Relaxed structures: Tl2BiAsTe4

In Tl2BiAsTe4, a fraction x of the Tl atoms was replaced by Al. Every composition used one cell of 8 atoms with 2 of these sites, and the atoms and the lattice relaxed.

Tl2BiAsTe4 (P2/m), relaxed in LDA (VASP):
{"group": "P2/m", "cell": {"a": 7.564, "b": 4.341, "c": 7.898, "beta": 108.39}, "sites": [["As", "1g", 0.5, 0, 0.5], ["Bi", "1f", 0, 0.5, 0.5], ["Te", "2m", 0.2597, 0, 0.7266], ["Te", "2n", 0.2785, 0.5, 0.285], ["Tl", "1a", 0, 0, 0], ["Tl", "1e", 0.5, 0.5, 0]]}

Tl2BiAsTe4 (P2/m), relaxed in HISS (our DFT code):
{"group": "P2/m", "cell": {"a": 7.621, "b": 4.375, "c": 8.272, "beta": 107.73}, "sites": [["As", "1g", 0.5, 0, 0.5], ["Bi", "1f", 0, 0.5, 0.5], ["Te", "2m", 0.2566, 0, 0.7139], ["Te", "2n", 0.2831, 0.5, 0.297], ["Tl", "1a", 0, 0, 0], ["Tl", "1e", 0.5, 0.5, 0]]}

AlTlBiAsTe4 (P2/m), unstable to distortion according to a learned potential, relaxed in LDA (VASP):
{"group": "P2/m", "cell": {"a": 7.496, "b": 4.333, "c": 7.512, "beta": 109.46}, "sites": [["Al", "1a", 0, 0, 0], ["As", "1g", 0.5, 0, 0.5], ["Bi", "1e", 0.5, 0.5, 0], ["Te", "2m", 0.2527, 0, 0.7521], ["Te", "2n", 0.2543, 0.5, 0.2524], ["Tl", "1f", 0, 0.5, 0.5]]}

AlTlBiAsTe4 (P2/m), unstable to distortion according to a learned potential, relaxed in r2SCAN (our DFT code):
{"group": "P2/m", "cell": {"a": 7.649, "b": 4.41, "c": 7.67, "beta": 109.36}, "sites": [["Al", "1a", 0, 0, 0], ["As", "1g", 0.5, 0, 0.5], ["Bi", "1e", 0.5, 0.5, 0], ["Te", "2m", 0.2542, 0, 0.7588], ["Te", "2n", 0.2572, 0.5, 0.2514], ["Tl", "1f", 0, 0.5, 0.5]]}

AlTlBiAsTe4 (P2/m), unstable to distortion according to a learned potential, relaxed in HISS (our DFT code):
{"group": "P2/m", "cell": {"a": 7.587, "b": 4.388, "c": 7.77, "beta": 109.14}, "sites": [["Al", "1a", 0, 0, 0], ["As", "1g", 0.5, 0, 0.5], ["Bi", "1f", 0, 0.5, 0.5], ["Te", "2m", 0.2511, 0, 0.7314], ["Te", "2n", 0.2613, 0.5, 0.2693], ["Tl", "1e", 0.5, 0.5, 0]]}

Al2BiAsTe4 (P2/m), relaxed in LDA (VASP):
{"group": "P2/m", "cell": {"a": 7.21, "b": 4.074, "c": 7.487, "beta": 107.84}, "sites": [["Al", "1a", 0, 0, 0], ["Al", "1e", 0.5, 0.5, 0], ["As", "1g", 0.5, 0, 0.5], ["Bi", "1f", 0, 0.5, 0.5], ["Te", "2m", 0.271, 0, 0.7758], ["Te", "2n", 0.2526, 0.5, 0.2333]]}

Al2BiAsTe4 (P2/m), relaxed in r2SCAN (our DFT code):
{"group": "P2/m", "cell": {"a": 7.285, "b": 4.165, "c": 7.575, "beta": 108.24}, "sites": [["Al", "1a", 0, 0, 0], ["Al", "1e", 0.5, 0.5, 0], ["As", "1g", 0.5, 0, 0.5], ["Bi", "1f", 0, 0.5, 0.5], ["Te", "2m", 0.2685, 0, 0.7764], ["Te", "2n", 0.2496, 0.5, 0.2304]]}

Al2BiAsTe4 (P2/m), relaxed in HISS (our DFT code):
{"group": "P2/m", "cell": {"a": 7.363, "b": 4.131, "c": 7.399, "beta": 107.96}, "sites": [["Al", "1a", 0, 0, 0], ["Al", "1e", 0.5, 0.5, 0], ["As", "1g", 0.5, 0, 0.5], ["Bi", "1f", 0, 0.5, 0.5], ["Te", "2m", 0.2766, 0, 0.7703], ["Te", "2n", 0.2453, 0.5, 0.2297]]}
